Relaxed surfaces of TiRuO4 (Cmmm)

Miller indices refer to the conventional cell with roughly a = 6.6 Å, b = 6.7 Å, c = 3.0 Å. A slab's termination, or an adsorbate's site, needn't be the most stable one. Unless it was free, the lattice is the bulk crystal's, which may come from another functional.

A (111) slab (40 O, 10 Ru and 10 Ti atoms), relaxed in r2SCAN:
60
Lattice="4.5552 0 0 0.0428 10.9649 0 0 0 26.3906" pbc="T T F"
O 1.318 1.352 7.425
O 0.937 4.073 7.417
O 1.34 6.835 7.425
O 0.959 9.555 7.417
Ru 2.133 2.794 8.205
Ru 2.154 8.277 8.205
Ti 0.166 0.012 8.258
Ti 0.187 5.494 8.258
O 3.214 4.412 8.818
O 3.235 9.894 8.818
O 3.623 1.641 8.936
O 3.644 7.123 8.936
O 0.88 0.152 9.918
O 1.358 2.856 9.898
O 0.902 5.634 9.918
O 1.379 8.339 9.898
Ru 2.293 4.43 10.63
Ru 2.315 9.912 10.63
Ti 4.397 1.709 10.685
Ti 4.418 7.192 10.685
O 3.147 0.541 11.434
O 3.677 3.29 11.443
O 3.168 6.024 11.434
O 3.699 8.773 11.443
O 0.874 1.816 12.425
O 1.407 4.543 12.396
O 0.895 7.298 12.425
O 1.429 10.025 12.396
Ru 2.267 0.654 13.195
Ti 4.555 3.396 13.195
Ru 2.288 6.137 13.195
Ti 4.577 8.878 13.195
O 3.148 2.248 13.995
O 3.681 4.976 13.966
O 3.169 7.731 13.995
O 3.703 10.458 13.966
O 0.878 3.501 14.948
O 0.899 8.984 14.948
O 1.387 0.768 14.957
O 1.408 6.25 14.957
Ti 0.158 5.082 15.706
Ti 0.18 10.564 15.706
Ru 2.262 2.362 15.76
Ru 2.283 7.844 15.76
O 3.654 1.157 16.472
O 3.197 3.935 16.493
O 3.675 6.639 16.472
O 3.219 9.417 16.493
O 0.933 5.15 17.455
O 0.954 10.633 17.455
O 1.342 2.38 17.573
O 1.363 7.862 17.573
Ti 4.368 1.297 18.132
Ti 4.39 6.78 18.132
Ru 2.422 3.997 18.185
Ru 2.444 9.48 18.185
O 3.618 2.718 18.973
O 3.237 5.439 18.966
O 3.639 8.201 18.973
O 3.258 10.922 18.966

A (221) slab (24 O, 6 Ru and 6 Ti atoms), relaxed in r2SCAN with the first 14 atoms held:
36
Lattice="4.5552 0 0 0.0214 7.6146 0 0 0 25.1397" pbc="T T F"
O 3.654 3.916 10.489
O 1.37 5.438 11
Ru 2.267 7.194 11.198
O 3.142 1.336 11.395
O 0.858 2.858 11.906
Ti 4.534 4.61 12.11
O 3.654 6.361 12.314
O 1.349 0.269 12.825
Ru 2.246 2.025 13.023
O 3.142 3.781 13.22
O 0.858 5.303 13.731
Ti 4.534 7.054 13.935
O 3.633 1.191 14.14
O 1.349 2.713 14.65
O 1.086 0.766 7.265
Ru 2.186 2.2 7.663
O 2.939 3.91 7.7
O 0.901 5.738 8.28
Ti 0.154 7.331 8.615
O 3.6 1.46 8.746
O 1.282 3.048 9.144
Ru 2.195 4.767 9.272
O 3.156 6.51 9.514
O 0.893 0.455 10.103
Ti 4.412 2.235 10.309
Ru 2.205 4.449 14.794
O 3.169 6.166 15.094
O 0.91 0.091 15.553
Ti 0.033 1.745 15.947
O 3.57 3.548 15.851
O 1.314 5.146 16.456
Ru 2.432 6.843 16.738
O 3.201 0.85 16.901
Ti 4.458 4.327 17.22
O 0.585 2.632 17.483
O 3.453 5.713 17.927

A (401) slab (32 O, 8 Ru and 8 Ti atoms, net moment 0.4 μB), relaxed in r2SCAN with the first 18 atoms held:
48
Lattice="6.4571 0 0 3.2285 6.8963 0 0 0 25.7548" pbc="T T F"
O 1.964 2.699 10.904
O 4.493 2.699 10.904
Ti 6.457 2.699 10.904
O 6.457 0.769 11.297
Ru 3.229 4.049 11.615
O 3.229 0.434 11.933
O 4.493 5.399 12.326
Ti 6.457 5.399 12.326
O 8.421 5.399 12.326
O 6.457 3.468 12.718
Ru 3.229 6.749 13.036
O 3.229 3.133 13.355
O 1.265 1.202 13.747
Ti 3.229 1.202 13.747
O 5.192 1.202 13.747
O 6.457 6.168 14.14
Ru 6.457 2.552 14.458
O 3.229 5.833 14.776
O 4.905 4.768 7.378
O 2.924 6.198 7.722
O 7.528 4.092 7.848
Ru 5.619 3.17 8.018
Ti 2.916 4.398 8.124
O 3.71 2.612 8.398
Ru 6.33 5.487 8.752
O 6.497 1.87 9.095
O 1.962 0.03 9.345
O 4.394 0.004 9.416
Ti 6.377 0.02 9.373
O 3.156 4.972 9.862
Ru 3.238 1.37 10.16
O 6.5 4.656 10.507
O 5.205 3.901 15.151
O 7.709 3.901 15.151
Ti 3.228 4.027 15.258
O 3.228 1.952 15.585
Ru 6.457 5.191 16.002
O 6.457 1.554 16.138
O 5.249 6.575 16.699
O 7.664 6.575 16.699
Ti 3.229 6.452 16.829
O 3.228 4.612 16.956
Ru 3.228 1.173 17.285
O 6.457 4.121 17.506
Ti 6.457 2.244 17.824
O 1.902 2.121 18.105
O 4.554 2.121 18.105
O 6.457 0.392 18.375

A (201) slab (40 O, 10 Ru and 10 Ti atoms), relaxed in r2SCAN:
60
Lattice="6.4571 0 0 0 8.8621 0 0 0 25.7627" pbc="T T F"
Ru 0 5.664 8.038
O 1.4 6.863 8.085
O 5.057 6.863 8.085
O 0 0.263 8.242
O 3.229 4.775 8.292
O 1.865 2.325 8.506
O 4.592 2.325 8.506
O 0 3.998 8.604
Ti 0 1.99 8.725
Ti 3.229 6.58 8.659
O 3.229 8.512 8.789
Ru 3.229 3.2 9.392
Ru 0 7.712 9.464
O 0 2.265 10.536
O 3.229 6.68 10.472
Ti 3.229 8.781 10.513
O 1.943 4.22 10.594
O 4.514 4.22 10.594
Ti 0 4.357 10.657
O 1.245 8.626 10.652
O 5.212 8.626 10.652
O 3.229 1.788 10.895
O 0 6.252 10.93
Ru 0 0.791 11.816
Ru 3.229 5.202 11.806
O 0 4.371 12.587
O 3.229 8.811 12.666
O 1.25 1.872 12.88
Ti 3.229 1.871 12.881
O 5.207 1.872 12.88
Ti 0 6.304 12.881
O 1.975 6.302 12.881
O 4.482 6.302 12.881
O 3.229 3.793 13.097
O 0 8.235 13.174
Ru 0 2.953 13.945
Ru 3.229 7.402 13.956
O 0 6.354 14.831
O 3.229 1.955 14.867
O 1.246 3.98 15.109
O 5.211 3.98 15.109
Ti 0 8.25 15.105
O 0 1.479 15.225
Ti 3.229 3.823 15.249
O 1.943 8.384 15.169
O 4.515 8.384 15.169
O 3.229 5.925 15.29
Ru 0 4.894 16.297
Ru 3.229 0.542 16.37
Ti 0 1.754 17.036
O 3.229 4.092 16.973
Ti 3.229 6.024 17.103
O 0 8.608 17.158
O 1.865 1.418 17.255
O 4.592 1.418 17.255
O 0 3.48 17.519
O 3.229 7.829 17.47
O 1.4 5.742 17.676
O 5.057 5.742 17.676
Ru 0 6.942 17.722
